Relaxed structures: Fm-3m Au(111) on P-3m1 BaMg2P2(10-11)

15 cells of Au(111) on 3 of BaMg2P2(10-11), with [10-1] along [2-1-1-3]; the film is strained by +4.8% and −4.1% in the plane and −0.5% along its normal. The learned potential PET-MAD placed the film on the substrate, for up to three pairs of terminations. DFT then relaxed up to 6 Å on each side of the interface, with the rest of the substrate held and the rest of the film rigid, and the same atoms of each slab alone.

The interface (Au75Ba21Mg42P42), relaxed in r2SCAN+rVV10:
180
Lattice="2.175 8.4632 0 -13.0501 0 0 0 0 48" pbc="T T F"
Mg -8.7 3.185 7.364
Mg -4.349 3.185 7.364
Mg 0.001 3.185 7.364
P -10.873 4.409 7.758
P -6.523 4.409 7.758
P -2.173 4.409 7.758
Ba -8.697 6.896 7.867
Ba -4.348 6.896 7.867
Ba 0.003 6.896 7.867
P -8.7 0.82 8.207
P -4.35 0.82 8.207
P 0 0.82 8.207
Mg -10.874 1.991 9.031
Mg -6.524 1.991 9.031
Mg -2.174 1.991 9.031
Mg -10.875 4.851 10.345
Mg -6.525 4.851 10.345
Mg -2.175 4.851 10.345
P -8.701 6.1 11.099
P -4.351 6.1 11.099
P -0.001 6.1 11.099
Ba -8.7 0.071 11.351
Ba -4.35 0.071 11.351
Ba 0 0.071 11.351
P -10.876 2.526 11.564
P -6.526 2.526 11.564
P -2.176 2.526 11.564
Mg -8.7 3.758 12.309
Mg -4.35 3.758 12.309
Mg 0 3.758 12.309
Mg -8.7 6.539 13.731
Mg -4.35 6.539 13.731
Mg 0 6.539 13.731
P -10.875 7.778 14.517
P -6.525 7.778 14.517
P -2.175 7.778 14.517
Ba -10.875 1.756 14.706
Ba -6.525 1.756 14.706
Ba -2.175 1.756 14.706
P -8.7 4.196 14.895
P -4.35 4.196 14.895
P 0 4.196 14.895
Mg -10.875 5.435 15.682
Mg -6.525 5.435 15.682
Mg -2.175 5.435 15.682
Mg -10.875 8.216 17.104
Mg -6.525 8.216 17.104
Mg -2.175 8.216 17.104
P -10.875 0.991 17.891
P -6.525 0.991 17.891
P -2.175 0.991 17.891
Ba -8.7 3.432 18.08
Ba -4.35 3.432 18.08
Ba 0 3.432 18.08
P -10.875 5.873 18.269
P -6.525 5.873 18.269
P -2.175 5.873 18.269
Mg -8.7 7.112 19.055
Mg -4.35 7.112 19.055
Mg 0 7.112 19.055
Mg -10.875 1.43 20.477
Mg -6.525 1.43 20.477
Mg -2.175 1.43 20.477
P -8.7 2.668 21.264
P -4.35 2.668 21.264
P 0 2.668 21.264
Ba -10.875 5.109 21.453
Ba -6.525 5.109 21.453
Ba -2.175 5.109 21.453
P -8.7 7.55 21.642
P -4.35 7.55 21.642
P 0 7.55 21.642
Mg -8.7 0.326 22.429
Mg -4.35 0.326 22.429
Mg 0 0.326 22.429
Mg -8.7 3.107 23.851
Mg -4.35 3.107 23.851
Mg 0 3.107 23.851
P -6.523 4.339 24.588
P -10.88 4.353 24.636
P -2.171 4.35 24.656
Ba -8.692 6.798 24.82
Ba -4.35 6.802 24.835
Ba -0.003 6.811 24.834
P -8.702 0.758 25.021
P -4.344 0.751 25.018
P 0.007 0.751 24.997
Mg -6.515 1.969 25.721
Mg -10.882 1.983 25.752
Mg -2.165 1.969 25.77
Mg -6.522 4.81 27.129
Mg -10.889 4.837 27.203
Mg -2.147 4.83 27.229
P -8.671 6.023 27.927
P -4.391 6.025 27.96
P 0.009 6.097 28.039
Ba -12.988 0.024 28.232
Ba -8.696 0.035 28.327
P -2.135 2.422 28.322
P -10.881 2.472 28.312
P -6.522 2.462 28.257
Ba -4.371 0 28.354
Mg -8.688 3.64 28.932
Mg -4.325 3.602 28.883
Mg 0.009 3.674 29.004
Au -5.146 5.909 30.336
Au -8.271 5.947 30.363
Au 0.167 6.894 30.469
Au -6.222 2.851 30.793
Au -1.482 1.538 30.879
Au -11.688 2.117 30.884
Au -10.834 4.935 31.238
Au -6.893 0.134 31.264
Au -2.558 6.582 31.278
Au -10.319 7.792 31.311
Au -4.149 0.946 31.375
Au -8.966 2.704 31.363
Au -3.412 3.77 31.368
Au -0.648 4.352 31.441
Au -7.519 8.432 31.359
Au -6.696 5.031 32.472
Au -2.465 0.246 33.452
Au 0.181 1.025 33.451
Au -7.341 2.053 33.545
Au -4.049 5.438 33.54
Au 1.592 6.538 33.54
Au -10.129 1.492 33.638
Au -4.691 2.669 33.583
Au -1.858 3.081 33.619
Au -12.026 3.709 33.556
Au -9.215 4.344 33.578
Au -1.16 5.987 33.621
Au -8.661 7.062 33.559
Au -5.932 7.573 33.575
Au -3.138 8.217 33.615
Au -11.289 0.251 35.888
Au -8.534 0.815 35.888
Au -5.779 1.38 35.888
Au -3.024 1.944 35.888
Au -0.269 2.508 35.888
Au -10.564 3.072 35.888
Au -7.809 3.636 35.888
Au -5.054 4.201 35.888
Au -2.299 4.765 35.888
Au 0.456 5.329 35.888
Au -9.839 5.893 35.888
Au -7.084 6.457 35.888
Au -4.329 7.022 35.888
Au -1.574 7.586 35.888
Au 1.181 8.15 35.888
Au -6.97 0.189 38.246
Au -4.215 0.753 38.246
Au -1.459 1.317 38.246
Au -11.755 1.881 38.246
Au -9 2.446 38.246
Au -6.245 3.01 38.246
Au -3.49 3.574 38.246
Au -0.735 4.138 38.246
Au -11.03 4.702 38.246
Au -8.274 5.267 38.246
Au -5.519 5.831 38.246
Au -2.764 6.395 38.246
Au -0.009 6.959 38.246
Au -10.305 7.524 38.246
Au -7.55 8.088 38.246
Au -2.649 0.115 40.659
Au 0.106 0.679 40.659
Au -10.189 1.243 40.659
Au -7.434 1.807 40.659
Au -4.679 2.371 40.659
Au -1.924 2.936 40.659
Au 0.831 3.5 40.659
Au -9.464 4.064 40.659
Au -6.709 4.628 40.659
Au -3.954 5.192 40.659
Au -1.199 5.757 40.659
Au 1.556 6.321 40.659
Au -8.739 6.885 40.659
Au -5.984 7.449 40.659
Au -3.229 8.014 40.659

The strained slab of Fm-3m Au(111) alone (Au75), relaxed in r2SCAN+rVV10:
75
Lattice="2.175 8.4632 0 -13.0501 0 0 0 0 23.04" pbc="T T F"
Au -6.873 0.453 6.806
Au -4.118 1.017 6.806
Au -1.362 1.582 6.806
Au -11.657 2.146 6.806
Au -8.901 2.71 6.806
Au -6.146 3.273 6.806
Au -3.39 3.837 6.806
Au -0.635 4.403 6.806
Au -10.93 4.967 6.806
Au -8.176 5.531 6.806
Au -5.422 6.094 6.806
Au -2.667 6.659 6.806
Au 0.088 7.224 6.807
Au -10.208 7.789 6.806
Au -7.452 8.352 6.806
Au -2.569 0.368 9.175
Au 0.186 0.932 9.175
Au -10.109 1.495 9.175
Au -7.354 2.059 9.175
Au -4.599 2.624 9.175
Au -1.843 3.189 9.175
Au 0.912 3.753 9.175
Au -9.383 4.316 9.175
Au -6.629 4.88 9.175
Au -3.874 5.445 9.175
Au -1.119 6.01 9.175
Au 1.636 6.574 9.175
Au -8.659 7.137 9.175
Au -5.904 7.702 9.175
Au -3.149 8.266 9.175
Au -11.299 0.282 11.516
Au -8.544 0.846 11.516
Au -5.789 1.41 11.516
Au -3.034 1.974 11.516
Au -0.279 2.539 11.516
Au -10.574 3.103 11.516
Au -7.819 3.667 11.516
Au -5.064 4.231 11.516
Au -2.309 4.795 11.516
Au 0.446 5.36 11.516
Au -9.849 5.924 11.516
Au -7.094 6.488 11.516
Au -4.339 7.052 11.516
Au -1.584 7.617 11.516
Au 1.171 8.181 11.516
Au -6.98 0.219 13.875
Au -4.225 0.784 13.875
Au -1.47 1.348 13.875
Au -11.765 1.912 13.875
Au -9.01 2.476 13.875
Au -6.255 3.04 13.875
Au -3.5 3.605 13.875
Au -0.745 4.169 13.875
Au -11.04 4.733 13.875
Au -8.285 5.297 13.875
Au -5.53 5.861 13.875
Au -2.775 6.426 13.875
Au -0.02 6.99 13.875
Au -10.315 7.554 13.875
Au -7.56 8.118 13.875
Au -2.659 0.145 16.288
Au 0.096 0.709 16.288
Au -10.199 1.274 16.288
Au -7.444 1.838 16.288
Au -4.689 2.402 16.288
Au -1.934 2.966 16.288
Au 0.821 3.53 16.288
Au -9.474 4.095 16.288
Au -6.719 4.659 16.288
Au -3.964 5.223 16.288
Au -1.209 5.787 16.288
Au 1.546 6.351 16.288
Au -8.749 6.916 16.288
Au -5.994 7.48 16.288
Au -3.239 8.044 16.288
